Relaxed structures from a DFT study of interstitial H near the interface of amorphous HfO2 on amorphous InGa3Zn2O8

They can include metastable forms and reference structures, such as a clean host or a free molecule. Learned potentials proposed many of the starting structures, and made any amorphous part.

A periodic cell (Ga30HHf40In10O160Zn20, charge +1), relaxed in HSE06:
261
Lattice="11 0 0 0 11 0 0 0 25.96" pbc="T T T"
O 6.171 8.442 0.04
O 8.132 1.514 0.113
Ga 0.872 4.854 0.129
O 0.65 1.354 0.434
Ga 1.784 9.412 0.548
O 4.308 0.018 0.665
O 4.472 5.815 0.779
Zn 4.733 1.924 0.932
O 10.275 5.868 0.902
O 0.395 8.198 0.87
O 3.392 8.491 0.911
In 9.806 2.434 1.143
O 7.817 9.837 1.263
H 6.886 3.012 1.418
O 1.793 5.527 1.642
Zn 7.419 0.665 1.738
O 7.194 5.908 1.681
Zn 7.091 7.968 1.768
In 9.867 9.726 1.831
O 6.149 2.87 2.027
O 1.106 10.399 1.992
Ga 4.513 9.78 2.053
Ga 1.434 1.307 2.171
O 3.179 2.061 2.2
Zn 5.649 4.807 2.168
Ga 0.458 6.782 2.237
O 0.586 3.019 2.45
O 9.058 7.726 2.405
O 9.382 0.806 2.509
O 8.822 3.729 2.49
Ga 8.883 5.628 2.543
In 3.415 6.81 2.465
Zn 2.604 3.88 2.695
O 5.866 0.14 2.933
O 5.21 8.103 2.859
O 1.682 7.851 3.13
O 4.167 4.956 3.408
O 10.589 5.765 3.531
O 3.414 10.169 3.488
Zn 4.052 1.02 3.709
Ga 1.568 9.648 3.742
Ga 0.181 4.08 3.931
Zn 8.075 2.894 4.031
O 10.33 9.595 3.986
O 1.208 0.771 4.115
O 8.186 6.029 4.316
In 10.14 0.672 4.536
In 9.041 7.942 4.522
Ga 6.767 10.692 4.462
O 1.887 4.248 4.611
Ga 5.436 7.93 4.711
O 7.099 8.92 4.653
O 3.432 6.922 4.9
O 8.079 0.973 4.982
O 10.1 3.009 5.008
O 6.645 3.576 5.066
Ga 3.43 5.086 5.194
O 3.72 1.958 5.29
Ga 7.182 5.219 5.576
O 1.632 9.32 5.592
O 5.882 6.477 5.703
O 5.89 0.246 5.966
In 1.944 1.261 6.048
Zn 5.104 2.922 6.155
Ga 2.765 8.042 6.162
O 4.578 8.713 6.335
O 9.733 7.895 6.465
O 10.826 0.315 6.574
Zn 0.039 9.292 6.713
Ga 7.454 1.079 6.815
Ga 10.408 3.398 6.809
O 4.099 4.541 6.829
Ga 4.754 10.395 7.111
O 1.03 2.658 7.288
O 10.526 5.143 7.285
O 7.929 5.186 7.283
O 3.039 0.008 7.4
Zn 5.65 7.241 7.422
O 6.323 2.321 7.574
O 9.082 2.307 7.587
Ga 9.106 6.615 7.634
O 2.025 7.444 7.723
O 8.327 10.733 7.785
Ga 9.926 0.619 8.216
O 7.402 7.646 8.217
Zn 0.903 5.899 8.291
O 5.802 10.411 8.593
In 7.677 3.608 8.694
O 0.404 9.809 8.673
Ga 4.197 4.67 8.774
O 4.534 6.662 8.886
Ga 7.447 9.404 8.858
Ga 2.204 10.341 8.912
Zn 1.752 2.672 9.01
O 3.749 2.878 9.135
Zn 5.455 1.555 9.188
O 10.193 6.89 9.217
Ga 2.843 7.391 9.457
O 5.994 4.636 9.558
O 2.362 5.463 9.591
O 3.458 9.178 9.583
O 1.927 0.79 9.957
O 9.896 0.985 10.037
Ga 10.719 8.689 10.027
O 7.165 2.056 10.098
O 8.941 9.313 10.127
In 6.303 6.634 10.202
O 8.854 4.158 10.445
O 6.413 8.827 10.471
O 1.336 7.827 10.604
Ga 9.543 5.864 10.688
Ga 4.861 9.885 10.685
O 4.799 0.702 10.755
O 1.111 3.153 10.752
Ga 8.3 0.937 11.014
Zn 0.478 0.444 11.142
In 3.291 1.998 11.198
O 8.13 6.854 11.163
Ga 1.834 4.807 11.405
Zn 7.248 3.474 11.582
O 3.525 4.016 11.683
O 10.963 5.32 11.694
Ga 7.939 8.806 11.676
O 0.086 9.593 11.848
O 5.071 6.664 11.874
In 10.284 3.14 12.044
O 7.678 10.684 12.199
O 4.527 9.374 12.393
O 8.369 2.096 12.501
Ga 4.716 5.046 12.533
Ga 1.13 8.025 12.497
O 10.989 1.285 12.823
O 2.1 6.31 12.817
O 2.806 0.942 12.912
O 6.217 4.11 12.982
Zn 5.689 8.048 13.19
O 1.271 3.71 13.335
O 10.588 7.399 13.409
O 7.594 8.239 13.361
Zn 10.384 10.406 13.466
Zn 3.442 10.216 13.623
O 9.702 4.191 13.817
Hf 0.246 5.512 13.874
Hf 7.414 0.791 14.088
Hf 1.569 1.934 14.104
O 2.106 8.606 14.052
O 4.29 5.228 14.375
Zn 8.918 7.457 14.522
O 5.732 2.013 14.716
Hf 3.176 6.913 14.706
O 8.922 10.669 14.724
O 4.919 7.921 14.966
Hf 5.728 4.002 15.05
O 0.527 10.774 15.057
O 8.476 2.119 15.335
O 6.122 10.603 15.263
O 1.657 5.67 15.363
O 3.037 2.431 15.497
O 3.287 10.572 15.522
O 7.322 5.035 15.606
O 10.076 5.929 15.62
O 0.414 2.17 15.764
Hf 9.13 4.071 15.815
Hf 9.944 0.832 16.1
Hf 4.603 0.962 16.11
Hf 1.569 9.44 16.149
O 7.956 7.867 16.152
Hf 6.167 8.841 16.414
O 2.708 7.666 16.593
O 10.995 8.09 16.709
O 5.404 3.946 17.039
O 10.955 4.095 17.061
Hf 0.673 6.18 17.074
Hf 1.829 2.965 17.152
O 10.104 10.366 17.495
O 5.953 1.2 17.603
O 5.488 7.177 17.554
O 8.444 4.261 17.734
Hf 9.133 8.474 17.734
Hf 6.847 5.605 17.802
O 3.499 1.849 17.88
O 9.533 1.821 17.877
O 4.937 9.707 17.894
O 7.485 9.674 17.884
O 2.15 10.059 17.897
O 2.172 4.807 18.005
Hf 3.687 8.068 18.422
O 1.057 1.751 18.564
O 8.242 6.828 18.686
Hf 5.277 2.821 18.792
Hf 10.057 3.633 18.906
O 10.757 5.741 18.917
O 1.66 7.492 18.983
Hf 10.073 0.406 19.241
Hf 6.4 10.915 19.183
Hf 2.677 0.472 19.304
O 6.091 4.737 19.429
O 10.132 8.408 19.538
O 3.835 6.426 19.646
O 6.91 2.084 19.8
Hf 1.78 5.6 19.906
O 4.63 0.918 19.978
O 3.275 9.401 20.081
O 8.353 10.788 20.092
O 0.772 10.764 20.176
O 0.741 3.873 20.325
O 8.881 4.512 20.308
O 9.879 2.059 20.448
O 4.182 3.423 20.418
Hf 9.457 6.495 20.443
Hf 0.964 8.749 20.485
O 6.128 9.717 20.881
O 2.377 1.554 21.133
Hf 4.735 5.31 21.147
Hf 7.585 3.256 21.271
O 0.401 6.776 21.27
O 8.049 7.665 21.33
Hf 0.58 2.252 21.508
O 2.661 5.588 21.729
Hf 8.068 9.619 21.766
Hf 4.375 9.033 21.855
O 10.234 9.441 21.911
Hf 4.219 1.986 21.972
O 6.622 4.902 21.982
O 5.269 7.159 22.002
O 2.281 8.429 22.116
O 6.222 2.149 22.516
O 4.284 10.951 22.529
O 9.113 5.727 22.555
O 8.704 2.755 22.906
O 4.222 3.952 22.873
Hf 7.2 6.672 22.944
Hf 1.632 6.765 23.044
O 0.521 3.424 23.12
O 0.411 0.921 23.238
O 7.048 8.731 23.403
O 8.625 10.738 23.461
Hf 10.635 10.136 23.692
Hf 9.707 4.29 23.799
O 3.189 1.697 24.012
O 0.386 8.223 23.979
O 4.21 8.912 24.012
Hf 7.115 2.205 24.392
O 3.073 6.327 24.407
O 0.285 5.785 24.47
O 5.755 5.969 24.488
Hf 3.963 10.854 24.55
O 6.144 0.296 24.728
Hf 1.296 2.126 24.675
Hf 4.136 4.474 24.729
O 8.362 6.868 24.783
O 8.018 4.02 24.933
O 1.947 10.377 24.981
Hf 7.483 9.824 25.073
Hf 10.186 7.365 25.35
O 5.431 3.007 25.351
Hf 4.568 7.448 25.365
O 9.598 9.435 25.418
O 10.678 3.483 25.519
O 2.336 3.801 25.462
Zn 7.247 5.548 25.771

A periodic cell (Ga30HHf40In10O160Zn20, net moment 1 μB), relaxed in HSE06:
261
Lattice="11 0 0 0 11 0 0 0 25.96" pbc="T T T"
Ga 0.858 4.876 0.198
O 0.66 1.34 0.377
Ga 1.794 9.367 0.512
O 4.243 10.996 0.636
O 0.642 7.96 0.687
O 4.455 5.842 0.759
Zn 4.699 1.891 0.928
O 10.219 5.812 0.911
O 3.425 8.486 0.911
In 9.755 2.402 1.069
O 7.782 9.827 1.344
H 6.869 3.029 1.462
Zn 7.355 0.691 1.735
O 1.75 5.518 1.726
O 7.255 6.014 1.653
Zn 7.052 8.027 1.77
In 9.85 9.827 1.861
O 1.005 10.348 1.912
O 6.344 2.456 2.038
Ga 1.403 1.298 2.135
Ga 4.464 9.774 2.065
O 3.162 2.048 2.186
Zn 5.643 5.201 2.238
Ga 0.306 6.842 2.263
O 0.538 2.993 2.402
O 8.703 3.677 2.398
O 9.394 7.775 2.382
O 9.333 0.854 2.474
Ga 8.913 5.527 2.53
In 3.27 6.865 2.493
Zn 2.638 3.878 2.666
O 5.172 8.047 2.85
O 5.75 0.029 2.961
O 1.538 7.882 3.174
O 4.189 4.974 3.389
O 3.297 10.139 3.441
O 10.555 5.674 3.547
Zn 3.984 0.965 3.72
Zn 7.697 2.782 3.77
Ga 1.448 9.685 3.761
Ga 0.232 4.027 3.925
O 10.302 9.703 4.045
O 1.184 0.762 4.06
O 8.114 6.087 4.211
In 10.096 0.799 4.539
In 9.079 7.958 4.496
Ga 6.739 10.649 4.454
O 1.944 4.214 4.571
O 7.111 8.877 4.585
Ga 5.434 7.91 4.699
O 8.001 1.006 4.918
O 3.375 6.924 4.869
O 10.18 2.979 5.021
O 6.545 3.614 5.005
Ga 3.447 5.095 5.193
O 3.704 1.9 5.306
Ga 7.192 5.217 5.516
O 1.618 9.36 5.617
O 5.848 6.444 5.683
O 5.897 0.192 5.982
In 1.91 1.226 6.054
Ga 2.741 8.057 6.149
Zn 5.06 2.92 6.154
O 4.57 8.695 6.321
O 9.738 7.894 6.446
O 10.815 0.352 6.577
Zn 0.001 9.336 6.702
Ga 7.441 1.083 6.782
Ga 10.428 3.402 6.807
O 4.075 4.541 6.841
Ga 4.742 10.371 7.125
O 7.927 5.19 7.226
O 1.054 2.676 7.295
O 10.525 5.152 7.284
O 3.04 0.005 7.422
Zn 5.654 7.22 7.408
O 6.315 2.329 7.548
O 9.08 2.326 7.58
Ga 9.113 6.61 7.613
O 2.037 7.442 7.724
O 8.322 10.749 7.777
Ga 9.914 0.651 8.222
O 7.401 7.646 8.214
Zn 0.913 5.904 8.279
O 5.791 10.403 8.612
In 7.678 3.621 8.665
O 0.399 9.823 8.675
Ga 4.199 4.675 8.781
O 4.543 6.661 8.889
Ga 7.449 9.409 8.852
Ga 2.198 10.341 8.925
Zn 1.759 2.665 9.018
Zn 5.458 1.551 9.172
O 3.761 2.88 9.151
O 10.192 6.901 9.208
Ga 2.848 7.396 9.457
O 6.009 4.639 9.57
O 2.365 5.472 9.599
O 3.459 9.181 9.601
O 1.941 0.791 9.982
Ga 10.718 8.694 10.015
O 9.89 1.009 10.052
O 7.166 2.066 10.079
O 8.943 9.326 10.127
In 6.314 6.646 10.197
O 8.858 4.166 10.442
O 6.423 8.831 10.48
O 1.333 7.842 10.605
Ga 9.548 5.875 10.673
Ga 4.872 9.895 10.68
O 4.829 0.714 10.77
O 1.105 3.16 10.757
Ga 8.284 0.948 11.013
Zn 0.473 0.463 11.147
In 3.314 2.004 11.197
O 8.14 6.863 11.173
Ga 1.833 4.814 11.398
Zn 7.224 3.49 11.549
O 3.524 4.027 11.689
O 10.97 5.342 11.69
Ga 7.949 8.813 11.677
O 5.083 6.68 11.877
O 0.088 9.617 11.856
In 10.268 3.152 12.018
O 7.685 10.694 12.21
O 4.537 9.393 12.397
O 8.345 2.113 12.501
Ga 4.716 5.063 12.526
Ga 1.135 8.055 12.492
O 10.993 1.314 12.838
O 2.107 6.34 12.82
O 2.822 0.972 12.927
O 6.21 4.114 12.978
Zn 5.697 8.066 13.191
O 1.29 3.748 13.336
O 10.597 7.427 13.412
O 7.6 8.255 13.367
Zn 10.382 10.425 13.468
Zn 3.454 10.241 13.623
O 9.714 4.206 13.802
Hf 0.251 5.538 13.859
Hf 7.42 0.812 14.084
Hf 1.578 1.976 14.093
O 2.114 8.634 14.055
O 4.288 5.249 14.372
Zn 8.925 7.484 14.524
O 5.74 2.027 14.718
Hf 3.178 6.936 14.698
O 8.92 10.689 14.732
Hf 5.72 4.018 15.041
O 4.922 7.944 14.971
O 0.509 10.766 15.07
O 8.491 2.141 15.333
O 6.125 10.623 15.278
O 1.657 5.696 15.356
O 3.053 2.466 15.499
O 3.296 10.6 15.524
O 7.311 5.062 15.586
O 10.072 5.958 15.606
O 0.441 2.163 15.77
Hf 9.121 4.104 15.787
Hf 9.948 0.847 16.105
Hf 4.609 0.989 16.113
Hf 1.581 9.459 16.145
O 7.958 7.903 16.153
Hf 6.167 8.862 16.423
O 2.709 7.681 16.593
O 10.996 8.115 16.713
O 5.414 3.945 17.036
O 10.953 4.111 17.034
Hf 1.835 2.987 17.148
Hf 0.672 6.204 17.061
O 5.482 7.183 17.549
O 10.089 10.388 17.511
O 5.947 1.203 17.624
O 8.439 4.274 17.702
Hf 9.132 8.496 17.741
Hf 6.842 5.616 17.799
O 9.527 1.833 17.887
O 3.497 1.875 17.888
O 4.941 9.706 17.923
O 7.478 9.684 17.912
O 2.16 10.095 17.889
O 2.17 4.831 18
Hf 3.685 8.081 18.423
O 1.049 1.784 18.565
O 8.236 6.841 18.674
Hf 5.278 2.835 18.802
Hf 10.053 3.644 18.88
O 10.752 5.759 18.893
O 1.659 7.513 18.979
Hf 6.398 10.926 19.214
Hf 10.071 0.425 19.256
Hf 2.662 0.501 19.311
O 6.07 4.763 19.423
O 10.133 8.423 19.544
O 3.834 6.455 19.668
O 6.906 2.095 19.813
Hf 1.776 5.624 19.901
O 4.617 0.933 19.991
O 3.261 9.413 20.084
O 8.355 10.805 20.11
O 8.843 4.514 20.239
O 0.781 10.775 20.158
O 0.718 3.908 20.31
O 4.187 3.441 20.43
Hf 9.461 6.489 20.421
O 9.86 2.083 20.468
Hf 0.965 8.764 20.496
O 6.143 9.746 20.942
O 2.35 1.613 21.134
Hf 4.733 5.324 21.162
Hf 7.609 3.267 21.282
O 0.41 6.785 21.252
O 8.065 7.683 21.314
Hf 0.552 2.317 21.53
O 2.654 5.578 21.728
Hf 4.362 9.042 21.849
Hf 8.113 9.63 21.793
O 10.265 9.506 21.906
Hf 4.204 2.003 21.979
O 6.623 4.901 21.983
O 5.298 7.179 22.012
O 2.283 8.422 22.128
O 9.128 5.682 22.436
O 6.217 2.142 22.512
O 4.208 10.962 22.505
O 4.231 3.966 22.899
Hf 7.241 6.671 22.915
O 8.671 2.829 22.959
Hf 1.627 6.751 23.05
O 0.452 3.493 23.13
O 0.42 0.958 23.235
O 7.237 8.695 23.493
O 8.667 10.765 23.477
Hf 10.672 10.158 23.718
Hf 9.638 4.396 23.891
O 0.294 8.19 23.891
O 3.166 1.723 24.022
O 4.252 8.925 23.992
Hf 7.106 2.167 24.388
O 3.113 6.355 24.38
O 0.317 5.786 24.5
O 5.788 5.966 24.491
Hf 3.907 10.858 24.53
O 6.066 0.293 24.676
Hf 1.268 2.206 24.659
O 8.503 6.508 24.682
Hf 4.14 4.491 24.761
O 1.898 10.289 24.909
O 8.035 3.87 25.122
Hf 7.516 9.95 25.123
O 5.432 3.018 25.417
Hf 10.204 7.365 25.354
Hf 4.609 7.472 25.351
O 10.683 3.495 25.53
O 2.333 3.846 25.483
O 9.624 9.405 25.479
Zn 7.225 5.472 25.77
O 8.196 1.203 25.883
O 6.244 8.444 25.945

A periodic cell (Ga30HHf40In10O160Zn20, charge -1), relaxed in HSE06:
261
Lattice="11 0 0 0 11 0 0 0 25.96" pbc="T T T"
O 6.189 8.599 0.011
Ga 0.824 4.919 0.223
O 0.583 1.356 0.388
Ga 1.812 9.473 0.547
O 4.383 5.828 0.676
O 4.232 10.978 0.663
O 0.341 8.36 0.807
O 10.269 5.98 0.88
Zn 4.811 1.848 1.044
O 3.364 8.476 0.955
O 8.238 9.825 1.02
In 9.684 2.464 1.132
Zn 7.453 0.528 1.71
O 7.257 6.285 1.693
Zn 7.192 8.265 1.718
H 6.084 3.781 1.799
O 1.689 5.611 1.757
In 10.05 9.833 2.031
O 1.165 10.474 2.014
Ga 1.397 1.371 2.139
O 3.123 2.108 2.143
Zn 5.536 5.254 2.136
Ga 4.479 9.679 2.053
Ga 0.218 6.942 2.309
O 0.462 3.022 2.372
O 8.659 3.798 2.42
O 9.354 0.852 2.545
Ga 8.804 5.653 2.644
O 9.382 7.811 2.592
O 6.277 9.931 2.612
O 6.002 1.494 2.682
Zn 2.581 3.895 2.657
In 3.122 6.819 2.771
O 4.918 7.808 3.037
Zn 6.949 3.157 3.152
O 1.472 8.034 3.18
O 4.069 4.951 3.445
O 3.486 10.306 3.489
O 10.515 5.688 3.551
Zn 4.187 1.169 3.693
Ga 1.622 9.841 3.843
Ga 0.096 4.01 3.898
O 1.166 0.815 4.133
O 10.297 9.773 4.194
O 8.093 6.172 4.347
Ga 6.702 10.544 4.281
In 9.988 0.866 4.632
O 1.799 3.959 4.589
In 9.054 8.054 4.649
Ga 5.561 7.799 4.722
O 7.078 8.83 4.946
O 6.633 3.581 4.982
O 2.871 6.577 5.012
O 10.155 2.977 5.096
O 7.984 0.55 5.167
O 3.717 2.225 5.201
Ga 3.309 4.813 5.244
O 5.507 0.206 5.524
Ga 7.199 5.175 5.557
O 5.748 6.308 5.731
O 1.677 9.351 5.657
In 1.945 1.528 5.956
Zn 5.213 2.915 6.129
Ga 2.604 7.888 6.163
O 4.439 8.526 6.244
O 9.749 7.992 6.575
O 10.875 0.485 6.667
Zn 0.02 9.481 6.687
Ga 7.092 0.562 6.822
Ga 10.499 3.507 6.825
Ga 4.557 10.286 6.791
O 4.078 4.441 6.897
O 7.981 5.154 7.248
O 10.597 5.281 7.193
O 3.029 0.131 7.338
O 1.183 2.894 7.299
Zn 5.613 7.222 7.391
O 6.392 2.156 7.49
Ga 9.171 6.587 7.616
O 9.333 2.533 7.846
O 1.99 7.447 7.816
O 8.418 10.748 7.908
O 5.981 10.37 7.982
Ga 9.906 0.796 8.247
O 7.392 7.568 8.225
Zn 0.929 5.885 8.346
In 7.698 3.547 8.641
O 0.468 9.797 8.69
Ga 4.191 4.655 8.776
Ga 7.525 9.344 8.793
Ga 2.236 10.382 8.837
O 4.54 6.655 8.902
Zn 1.761 2.653 9.039
Zn 5.42 1.597 9.092
O 3.782 2.857 9.198
O 10.209 6.856 9.258
O 6.021 4.607 9.496
Ga 2.867 7.402 9.472
O 3.512 9.204 9.507
O 2.393 5.441 9.63
O 1.959 0.786 9.961
Ga 10.771 8.672 9.999
O 9.89 0.984 10.118
O 7.123 2.055 10.094
In 6.338 6.615 10.125
O 8.982 9.247 10.136
O 6.414 8.915 10.353
O 8.842 4.155 10.494
O 4.814 0.615 10.592
O 1.392 7.838 10.629
Ga 9.534 5.86 10.717
Ga 4.819 9.823 10.729
O 1.11 3.141 10.771
Ga 8.259 0.934 11.009
Zn 0.498 0.427 11.133
In 3.363 1.963 11.179
O 8.102 6.848 11.168
Ga 1.853 4.779 11.426
Zn 7.246 3.485 11.564
Ga 7.936 8.813 11.642
O 3.55 3.989 11.708
O 10.98 5.322 11.7
O 5.123 6.663 11.828
O 0.121 9.597 11.862
In 10.274 3.116 12.007
O 7.637 10.678 12.188
O 4.524 9.331 12.422
O 8.35 2.08 12.509
Ga 4.737 5.057 12.514
Ga 1.15 8.034 12.504
O 0.042 1.298 12.834
O 2.124 6.319 12.826
O 2.893 0.954 12.915
O 6.217 4.098 12.979
Zn 5.724 8 13.195
O 1.325 3.736 13.337
O 7.613 8.252 13.335
O 10.603 7.399 13.401
Zn 10.417 10.418 13.462
Zn 3.461 10.207 13.658
O 9.736 4.167 13.8
Hf 0.26 5.509 13.863
Hf 7.431 0.8 14.084
Hf 1.625 1.963 14.083
O 2.122 8.617 14.056
O 4.307 5.253 14.355
Zn 8.946 7.492 14.511
O 5.756 2.014 14.722
Hf 3.183 6.924 14.707
O 8.943 10.679 14.708
O 4.936 7.927 14.956
Hf 5.713 4.003 15.054
O 0.532 10.749 15.062
O 8.506 2.122 15.329
O 6.131 10.608 15.257
O 1.668 5.681 15.358
O 3.088 2.463 15.492
O 3.291 10.597 15.533
O 7.313 5.039 15.576
O 10.077 5.935 15.596
O 0.476 2.148 15.746
Hf 9.123 4.087 15.791
Hf 9.975 0.838 16.09
Hf 4.625 0.971 16.127
O 7.977 7.905 16.124
Hf 1.578 9.444 16.172
Hf 6.178 8.854 16.415
O 2.734 7.686 16.588
O 0.003 8.091 16.697
O 5.411 3.945 17.042
O 10.959 4.09 17.026
Hf 1.848 2.968 17.146
Hf 0.672 6.18 17.066
O 5.502 7.185 17.546
O 10.117 10.378 17.49
O 5.975 1.218 17.609
O 8.443 4.263 17.699
Hf 9.138 8.489 17.732
Hf 6.848 5.602 17.81
O 9.554 1.831 17.863
O 3.51 1.863 17.884
O 4.944 9.724 17.871
O 7.485 9.676 17.887
O 2.153 10.088 17.902
O 2.18 4.813 17.985
Hf 3.708 8.079 18.429
O 1.061 1.754 18.547
O 8.245 6.834 18.654
Hf 5.288 2.828 18.823
Hf 10.062 3.641 18.889
O 10.756 5.744 18.882
O 1.679 7.494 18.947
Hf 10.123 0.432 19.236
Hf 6.424 10.942 19.2
Hf 2.693 0.494 19.333
O 6.088 4.75 19.427
O 10.155 8.4 19.509
O 3.848 6.44 19.654
O 6.929 2.088 19.812
Hf 1.797 5.612 19.894
O 4.643 0.938 19.968
O 3.308 9.427 20.059
O 8.393 10.796 20.054
O 8.855 4.511 20.243
O 0.807 10.761 20.171
O 0.735 3.901 20.291
Hf 9.472 6.489 20.432
O 9.894 2.076 20.455
O 4.21 3.44 20.457
Hf 0.986 8.741 20.465
O 6.154 9.759 20.899
O 2.364 1.627 21.127
Hf 4.74 5.33 21.192
O 0.437 6.773 21.23
Hf 7.605 3.271 21.301
O 8.062 7.671 21.291
Hf 0.566 2.33 21.552
O 2.673 5.541 21.708
Hf 8.11 9.637 21.741
Hf 4.381 9.064 21.876
O 10.295 9.416 21.859
Hf 4.199 2.047 22.041
O 6.639 4.922 21.985
O 5.288 7.189 22.005
O 2.339 8.393 22.051
O 9.152 5.714 22.432
O 6.213 2.187 22.517
O 4.235 10.994 22.515
Hf 7.239 6.682 22.932
O 8.686 2.862 22.955
O 4.264 4.01 22.95
Hf 1.686 6.738 23.044
O 0.462 3.512 23.142
O 0.42 0.994 23.228
O 8.633 10.846 23.314
O 7.155 8.722 23.412
Hf 10.742 10.133 23.614
Hf 9.637 4.425 23.891
O 0.542 8.235 23.929
O 3.15 1.756 24.017
O 4.219 8.956 24.009
Hf 7.075 2.242 24.431
O 3.151 6.376 24.357
O 0.343 5.807 24.463
O 5.836 6.045 24.526
Hf 3.943 10.902 24.565
O 6.086 0.349 24.676
Hf 1.245 2.218 24.694
O 8.532 6.587 24.666
Hf 4.141 4.515 24.855
O 1.918 10.389 24.939
O 9.559 9.3 25.004
Hf 7.556 9.96 24.986
O 7.98 3.997 25.051
Hf 10.261 7.413 25.271
Hf 4.61 7.506 25.399
O 5.397 2.98 25.469
O 2.3 3.881 25.51
O 10.644 3.552 25.562
O 8.161 1.368 25.948
Zn 7.284 5.578 25.863
